Relaxed structures from a DFT study of In on Ta's site in TaC (Fm-3m)

They can include metastable forms and reference structures, such as a clean host or a free molecule. Learned potentials proposed many of the starting structures, and made any amorphous part.

A periodic cell (C64InTa63), relaxed in PBEsol:
128
Lattice="0 8.8778 8.8778 8.8778 0 8.8778 8.8778 8.8778 0" pbc="T T T"
Ta 2.226 0.001 2.228
C 2.219 2.223 2.221
Ta 4.436 2.222 2.22
Ta 2.219 4.44 2.22
C 4.437 4.44 2.218
Ta 6.655 4.441 2.22
C 6.654 6.658 2.221
Ta 8.876 6.651 2.228
C 8.875 8.879 2.276
Ta 4.437 0.001 4.438
Ta 2.218 2.222 4.438
C 4.437 2.22 4.438
Ta 6.655 2.222 4.439
C 2.216 4.441 4.438
Ta 4.437 4.44 4.438
C 6.657 4.44 4.438
Ta 8.876 4.44 4.438
Ta 2.219 6.659 4.439
C 4.437 6.661 4.439
Ta 6.655 6.659 4.437
C 8.876 6.663 4.443
Ta 11.096 6.659 4.438
C 6.66 8.879 4.443
C 11.092 8.879 4.443
C 8.876 11.095 4.443
Ta 8.876 8.88 4.469
Ta 6.647 0.001 6.649
Ta 8.876 2.23 6.649
Ta 4.437 2.222 6.657
C 6.654 2.223 6.656
Ta 2.218 4.441 6.657
C 4.437 4.44 6.659
Ta 6.656 4.44 6.657
C 8.876 4.445 6.661
Ta 11.096 4.44 6.657
C 2.219 6.658 6.656
Ta 4.436 6.659 6.657
C 6.654 6.657 6.655
Ta 8.875 6.661 6.658
C 11.098 6.657 6.655
Ta 13.316 6.659 6.657
C 4.441 8.879 6.661
Ta 6.657 8.879 6.659
C 8.876 8.879 6.676
Ta 11.095 8.879 6.658
C 13.31 8.879 6.661
C 6.653 11.101 6.655
Ta 8.876 11.098 6.659
C 11.098 11.101 6.655
C 8.876 13.314 6.661
In 8.876 0.001 8.877
Ta 6.647 2.23 8.877
Ta 11.104 2.23 8.877
C 8.876 2.277 8.877
Ta 4.437 4.44 8.877
C 6.66 4.445 8.877
C 11.092 4.445 8.877
Ta 13.315 4.44 8.877
Ta 8.876 4.47 8.877
Ta 2.226 6.65 8.877
C 4.441 6.663 8.877
Ta 6.657 6.661 8.877
C 8.876 6.678 8.877
Ta 11.095 6.66 8.877
C 13.31 6.663 8.877
Ta 15.525 6.651 8.878
C 2.274 8.879 8.877
Ta 4.467 8.879 8.878
C 6.675 8.879 8.877
Ta 8.875 8.879 8.877
C 11.077 8.879 8.877
Ta 13.285 8.88 8.877
C 15.478 8.879 8.877
C 4.441 11.095 8.877
Ta 6.657 11.098 8.877
C 8.876 11.08 8.877
Ta 11.095 11.099 8.877
C 13.31 11.095 8.877
C 6.66 13.314 8.877
Ta 8.876 13.288 8.877
C 11.092 13.314 8.877
C 8.876 15.481 8.877
Ta 8.876 2.23 11.105
C 8.876 4.445 11.093
C 6.654 6.657 11.099
Ta 8.876 6.66 11.096
C 11.098 6.657 11.099
Ta 13.315 6.659 11.098
C 4.441 8.879 11.093
Ta 6.657 8.879 11.096
C 8.876 8.879 11.078
Ta 11.094 8.879 11.097
C 13.31 8.879 11.093
Ta 15.525 8.879 11.105
C 6.653 11.101 11.099
Ta 8.875 11.098 11.096
C 11.098 11.101 11.099
Ta 13.316 11.099 11.098
C 15.532 11.101 11.099
C 8.876 13.314 11.093
Ta 11.096 13.319 11.098
C 13.314 13.318 11.095
Ta 15.533 13.317 11.098
C 11.097 15.536 11.099
Ta 13.314 15.537 11.097
Ta 8.876 4.44 13.316
C 8.876 6.663 13.312
C 6.66 8.879 13.312
Ta 8.876 8.88 13.286
C 11.091 8.879 13.312
Ta 13.314 8.879 13.316
C 8.876 11.095 13.312
Ta 11.096 11.1 13.317
C 13.315 11.098 13.316
Ta 15.533 11.1 13.315
C 11.094 13.318 13.316
Ta 13.315 13.319 13.316
C 15.535 13.318 13.316
C 13.314 15.539 13.316
Ta 15.533 15.537 13.317
Ta 8.876 6.651 15.526
C 8.876 8.879 15.479
Ta 11.104 8.879 15.526
C 11.097 11.101 15.534
Ta 13.313 11.1 15.535
C 13.314 13.318 15.537
Ta 15.533 13.319 15.535
C 15.532 15.536 15.534
